Relaxed structures: P41212 TeO2(100) on P63mc MgTe(11-20)

3 cells of TeO2(100) on 2 of MgTe(11-20), with [001] along [1-100]; the film is strained by +3.8% and +3.8% in the plane and −4.7% along its normal. The learned potential PET-MAD placed the film on the substrate, for up to three pairs of terminations. DFT then relaxed up to 6 Å on each side of the interface, with the rest of the substrate held and the rest of the film rigid, and the same atoms of each slab alone.

The interface (32 Mg, 96 O and 80 Te atoms), relaxed in r2SCAN+rVV10:
208
Lattice="0 7.8884 0 -14.8723 0 0 0 0 50.4" pbc="T T F"
Te -10.298 1.471 7.444
Te -2.862 1.471 7.444
Te -14.012 6.427 7.447
Te -6.576 6.427 7.447
Mg -7.759 0.871 8.165
Mg -0.322 0.871 8.165
Mg -11.473 7.025 8.167
Mg -4.037 7.025 8.167
Mg -11.101 2.609 9.83
Mg -3.665 2.609 9.83
Mg -14.816 5.284 9.828
Mg -7.38 5.284 9.828
Te -13.922 2.617 9.901
Te -6.485 2.617 9.901
Te -10.201 5.275 9.898
Te -2.765 5.275 9.898
Mg -14.852 1.315 12.177
Te -10.208 1.315 12.177
Mg -7.416 1.315 12.177
Te -2.772 1.315 12.177
Te -13.926 6.574 12.177
Mg -11.134 6.574 12.177
Te -6.49 6.574 12.177
Mg -3.698 6.574 12.177
Te -13.926 2.63 14.454
Mg -11.134 2.63 14.454
Te -6.49 2.63 14.454
Mg -3.698 2.63 14.454
Mg -14.852 5.259 14.454
Te -10.208 5.259 14.454
Mg -7.416 5.259 14.454
Te -2.772 5.259 14.454
Mg -14.852 1.315 16.731
Te -10.208 1.315 16.731
Mg -7.416 1.315 16.731
Te -2.772 1.315 16.731
Te -13.926 6.574 16.731
Mg -11.134 6.574 16.731
Te -6.49 6.574 16.731
Mg -3.698 6.574 16.731
Te -10.157 5.195 18.919
Te -2.665 5.225 18.935
Te -13.846 2.607 18.973
Te -6.417 2.635 18.983
Mg -14.737 5.246 19.048
Mg -11.046 2.558 19.078
Mg -3.621 2.608 19.082
Mg -7.374 5.263 19.063
Mg -3.696 6.717 21.004
Mg -14.809 1.228 21.175
Mg -7.308 1.281 21.211
Mg -10.86 6.42 21.297
Te -10.125 1.24 21.384
Te -2.689 1.374 21.428
Te -13.737 6.52 21.352
Te -6.427 6.52 21.374
Te -9.666 5.024 23.317
Te -14.064 2.628 23.439
Te -2.821 5.532 23.372
Mg -11.264 2.779 23.523
Mg -0.09 5.217 23.512
Te -6.157 2.364 23.562
Mg -6.917 5.279 23.981
Te -3.204 0.498 24.664
Te -12.737 0.099 24.793
Te -8.244 0.562 24.987
O -11.418 1.412 25.023
Mg -4.005 3.806 25.074
O -6.927 7.06 25.081
O -1.465 0.144 25.339
O -14.65 5.767 25.329
O -2.988 2.234 25.645
O -5.466 5.043 25.608
O -11.757 6.586 25.627
O -4.424 7.799 26.231
O -13.886 0.32 26.43
O -9.267 7.492 26.402
O -7.842 1.691 26.48
O -10.04 4.599 26.5
Te -0.382 6.833 26.688
Te -5.682 6.481 26.816
Te -1.186 2.675 26.959
Te -10.52 6.287 27.153
Te -6.09 2.451 27.26
Te -10.674 2.727 27.308
O -2.341 4.119 27.418
O -12.261 3.662 27.677
O -7.104 3.902 27.884
O -4.14 5.901 27.998
O -13.829 5.959 28.006
O -1.637 1.247 28.066
O -11.302 1.123 28.339
O -8.695 5.993 28.359
O -6.245 1.043 28.488
O -14.81 3.233 28.532
O -4.574 3.069 28.664
O -9.584 3.133 28.891
Te -13.521 4.479 29.126
Te -3.519 4.529 29.148
Te -12.905 0.593 29.445
Te -8.348 4.523 29.442
Te -8.071 0.53 29.542
Te -3.157 0.58 29.514
O -1.961 7.076 29.959
O -11.867 7.015 30.07
O -6.93 7.015 30.116
O -10.106 5.071 30.452
O -5.149 5.071 30.452
O -0.191 5.071 30.452
O -12.582 1.992 30.647
O -7.625 1.992 30.647
O -2.667 1.992 30.647
O -14.342 0 31.044
O -9.384 0 31.044
O -4.427 0 31.044
Te -10.574 6.502 31.572
Te -5.616 6.502 31.572
Te -0.659 6.502 31.572
Te -10.825 2.57 31.798
Te -5.868 2.57 31.798
Te -0.91 2.57 31.798
O -12.003 3.956 32.34
O -7.045 3.956 32.34
O -2.088 3.956 32.34
O -13.776 5.943 32.736
O -8.819 5.943 32.736
O -3.861 5.943 32.736
O -11.302 1.148 32.921
O -6.344 1.148 32.921
O -1.387 1.148 32.921
O -14.49 3.12 33.312
O -9.532 3.12 33.312
O -4.575 3.12 33.312
Te -13.309 4.508 33.844
Te -8.351 4.508 33.844
Te -3.394 4.508 33.844
Te -13.056 0.563 34.079
Te -8.098 0.563 34.079
Te -3.141 0.563 34.079
O -11.847 7.079 34.608
O -6.889 7.079 34.608
O -1.932 7.079 34.608
O -10.106 5.071 35.004
O -5.149 5.071 35.004
O -0.191 5.071 35.004
O -12.582 1.992 35.199
O -7.625 1.992 35.199
O -2.667 1.992 35.199
O -14.342 0 35.596
O -9.384 0 35.596
O -4.427 0 35.596
Te -10.574 6.502 36.124
Te -5.616 6.502 36.124
Te -0.659 6.502 36.124
Te -10.825 2.57 36.351
Te -5.868 2.57 36.351
Te -0.91 2.57 36.351
O -12.003 3.956 36.892
O -7.045 3.956 36.892
O -2.088 3.956 36.892
O -13.776 5.943 37.289
O -8.819 5.943 37.289
O -3.861 5.943 37.289
O -11.302 1.148 37.474
O -6.344 1.148 37.474
O -1.387 1.148 37.474
O -14.493 3.117 37.899
O -9.536 3.117 37.899
O -4.578 3.117 37.899
Te -13.343 4.527 38.451
Te -8.386 4.527 38.451
Te -3.428 4.527 38.451
Te -12.987 0.587 38.644
Te -8.03 0.587 38.644
Te -3.072 0.587 38.644
O -11.884 7.053 39.255
O -6.926 7.053 39.255
O -1.969 7.053 39.255
O -12.515 2.033 39.749
O -7.557 2.033 39.749
O -2.6 2.033 39.749
O -10.009 5.158 39.68
O -5.052 5.158 39.68
O -0.094 5.158 39.68
O -14.371 0.126 40.181
O -9.414 0.126 40.181
O -4.456 0.126 40.181
Te -10.517 6.614 40.787
Te -5.56 6.614 40.787
Te -0.602 6.614 40.787
Te -10.89 2.414 41.059
Te -5.932 2.414 41.059
Te -0.975 2.414 41.059
O -12.177 3.925 41.439
O -7.22 3.925 41.439
O -2.263 3.925 41.439
O -11.393 1.066 42.149
O -6.436 1.066 42.149
O -1.478 1.066 42.149
O -13.828 6.046 42.147
O -8.871 6.046 42.147
O -3.913 6.046 42.147
O -14.757 3.346 42.708
O -9.8 3.346 42.708
O -4.842 3.346 42.708
Te -13.267 4.446 42.928
Te -8.31 4.446 42.928
Te -3.353 4.446 42.928

The strained slab of P41212 TeO2(100) alone (96 O and 48 Te atoms), relaxed in r2SCAN+rVV10:
144
Lattice="0 7.8884 0 -14.8723 0 0 0 0 32" pbc="T T F"
Te -12.984 0.475 7.059
Te -8.027 0.474 7.06
Te -3.07 0.474 7.06
O -11.491 7.289 7.269
O -6.533 7.288 7.269
O -1.576 7.288 7.27
O -12.447 2.068 7.838
O -7.489 2.067 7.838
O -2.531 2.067 7.839
O -14.869 5.01 7.818
O -9.913 5.01 7.817
O -4.957 5.01 7.818
O -14.074 7.828 8.533
O -9.117 7.827 8.534
O -4.16 7.827 8.534
Te -10.406 6.334 8.922
Te -5.449 6.334 8.923
Te -0.49 6.334 8.923
Te -10.796 2.626 9.19
Te -5.839 2.626 9.191
Te -0.881 2.627 9.191
O -11.891 4.025 9.799
O -6.933 4.024 9.799
O -1.976 4.025 9.8
O -13.751 5.927 10.225
O -8.795 5.926 10.225
O -3.837 5.927 10.225
O -11.303 1.177 10.283
O -6.347 1.176 10.281
O -1.389 1.177 10.282
O -14.373 3.066 10.697
O -9.417 3.065 10.697
O -4.459 3.066 10.697
Te -13.279 4.478 11.318
Te -8.323 4.477 11.317
Te -3.365 4.479 11.318
Te -12.929 0.534 11.531
Te -7.971 0.535 11.531
Te -3.014 0.534 11.531
O -11.762 7.024 12.06
O -6.804 7.025 12.06
O -1.847 7.024 12.06
O -10.016 5.029 12.487
O -5.059 5.029 12.487
O -0.102 5.029 12.487
O -12.492 1.949 12.682
O -7.535 1.949 12.682
O -2.578 1.949 12.682
O -14.252 7.846 13.079
O -9.294 7.846 13.079
O -4.337 7.846 13.079
Te -10.484 6.459 13.607
Te -5.527 6.459 13.607
Te -0.569 6.459 13.607
Te -10.736 2.527 13.833
Te -5.778 2.527 13.833
Te -0.821 2.527 13.833
O -11.913 3.914 14.374
O -6.956 3.914 14.374
O -1.998 3.914 14.374
O -13.686 5.901 14.771
O -8.729 5.901 14.771
O -3.772 5.901 14.771
O -11.212 1.106 14.956
O -6.254 1.106 14.956
O -1.297 1.106 14.956
O -14.4 3.078 15.347
O -9.442 3.078 15.347
O -4.485 3.078 15.347
Te -13.219 4.465 15.879
Te -8.261 4.465 15.879
Te -3.304 4.465 15.879
Te -12.966 0.521 16.114
Te -8.008 0.521 16.114
Te -3.051 0.521 16.114
O -11.757 7.037 16.642
O -6.799 7.037 16.642
O -1.842 7.037 16.642
O -10.016 5.029 17.039
O -5.059 5.029 17.039
O -0.102 5.029 17.039
O -12.492 1.949 17.234
O -7.535 1.949 17.234
O -2.578 1.949 17.234
O -14.252 7.846 17.631
O -9.294 7.846 17.631
O -4.337 7.846 17.631
Te -10.484 6.459 18.159
Te -5.527 6.459 18.159
Te -0.569 6.459 18.159
Te -10.736 2.527 18.386
Te -5.778 2.527 18.386
Te -0.821 2.527 18.386
O -11.913 3.914 18.927
O -6.956 3.914 18.927
O -1.998 3.914 18.927
O -13.686 5.901 19.323
O -8.729 5.901 19.323
O -3.772 5.901 19.323
O -11.212 1.106 19.508
O -6.254 1.106 19.508
O -1.297 1.106 19.508
O -14.403 3.074 19.934
O -9.446 3.074 19.934
O -4.489 3.074 19.934
Te -13.253 4.484 20.486
Te -8.296 4.484 20.486
Te -3.338 4.484 20.486
Te -12.897 0.545 20.679
Te -7.94 0.545 20.679
Te -2.982 0.545 20.679
O -11.794 7.011 21.289
O -6.836 7.011 21.289
O -1.879 7.011 21.289
O -9.919 5.116 21.715
O -4.962 5.116 21.715
O -0.004 5.116 21.715
O -12.425 1.991 21.783
O -7.467 1.991 21.783
O -2.51 1.991 21.783
O -14.281 0.083 22.216
O -9.324 0.083 22.216
O -4.366 0.083 22.216
Te -10.427 6.572 22.822
Te -5.47 6.572 22.822
Te -0.512 6.572 22.822
Te -10.8 2.372 23.093
Te -5.842 2.372 23.093
Te -0.885 2.372 23.093
O -12.088 3.882 23.474
O -7.13 3.882 23.474
O -2.173 3.882 23.474
O -11.303 1.023 24.183
O -6.346 1.023 24.183
O -1.389 1.023 24.183
O -13.738 6.003 24.182
O -8.781 6.003 24.182
O -3.823 6.003 24.182
O -14.667 3.304 24.743
O -9.71 3.304 24.743
O -4.752 3.304 24.743
Te -13.177 4.404 24.962
Te -8.22 4.404 24.962
Te -3.263 4.404 24.962
